Relaxed structures from a DFT study of a free-standing (010) film of 7 cation layers cut from brookite (Pbca) TiO2; indexed on a 9.2 × 5.4 × 5.1 Å cell, bare

They can include metastable forms, forms that only their symmetry keeps from distorting, and reference structures, such as a clean host or a free molecule. Many lattices were held, and may come from another functional. Learned potentials proposed many of the starting structures, and made any amorphous part.

A film (56 O and 28 Ti atoms), relaxed in r2SCAN+rVV10:
84
Lattice="5.1229 0 0 0 9.1668 0 0 0 32.3" pbc="T T F"
O 3.122 0.069 7.016
O 4.565 4.652 7.017
O 0.368 2.085 7.249
O 2.195 6.668 7.247
Ti 1.917 1.21 7.737
Ti 0.648 5.793 7.737
Ti 4.639 3.291 8.298
Ti 3.048 7.874 8.297
O 2.902 2.503 8.551
O 4.785 7.087 8.55
O 1.013 4.484 8.892
O 1.551 9.066 8.891
O 3.537 4.501 9.899
O 4.151 9.084 9.899
O 0.295 2.404 10.006
O 2.27 6.987 10.005
Ti 1.968 3.418 10.254
Ti 0.597 8.002 10.254
Ti 4.455 1.207 11.165
Ti 3.233 5.791 11.165
O 2.784 2.102 11.317
O 4.904 6.686 11.317
O 0.931 0.07 11.545
O 1.634 4.654 11.545
O 3.51 0.099 12.623
O 4.18 4.682 12.623
O 0.211 2.135 12.798
O 2.355 6.718 12.797
Ti 1.876 1.182 12.941
Ti 0.689 5.765 12.941
Ti 4.428 3.402 13.92
Ti 3.261 7.985 13.92
O 2.756 2.467 14.035
O 4.934 7.051 14.035
O 0.945 4.495 14.247
O 1.621 9.078 14.246
O 3.507 4.487 15.339
O 4.182 9.07 15.339
O 0.195 2.462 15.54
O 2.371 7.045 15.54
Ti 1.866 3.393 15.652
Ti 0.701 7.976 15.652
Ti 4.427 1.182 16.648
Ti 3.262 5.765 16.649
O 2.757 2.114 16.761
O 4.933 6.698 16.761
O 0.946 0.089 16.961
O 1.621 4.672 16.961
O 3.507 0.081 18.054
O 4.183 4.664 18.053
O 0.194 2.108 18.266
O 2.372 6.691 18.266
Ti 1.867 1.174 18.38
Ti 0.699 5.757 18.38
Ti 4.438 3.393 19.359
Ti 3.251 7.977 19.359
O 2.773 2.44 19.503
O 4.916 7.024 19.503
O 0.948 4.477 19.677
O 1.618 9.06 19.676
O 3.493 4.505 20.754
O 4.196 9.088 20.755
O 0.223 2.473 20.983
O 2.343 7.056 20.983
Ti 1.894 3.368 21.135
Ti 0.672 7.951 21.135
Ti 4.529 1.157 22.046
Ti 3.16 5.741 22.046
O 2.857 2.171 22.294
O 4.832 6.754 22.294
O 0.976 0.075 22.4
O 1.591 4.658 22.401
O 3.575 0.093 23.409
O 4.115 4.676 23.408
O 0.341 2.072 23.749
O 2.225 6.656 23.749
Ti 2.078 1.285 24.002
Ti 0.487 5.869 24.002
Ti 4.479 3.366 24.563
Ti 3.21 7.949 24.563
O 2.931 2.491 25.052
O 4.758 7.075 25.052
O 0.562 4.507 25.284
O 2.004 9.09 25.283
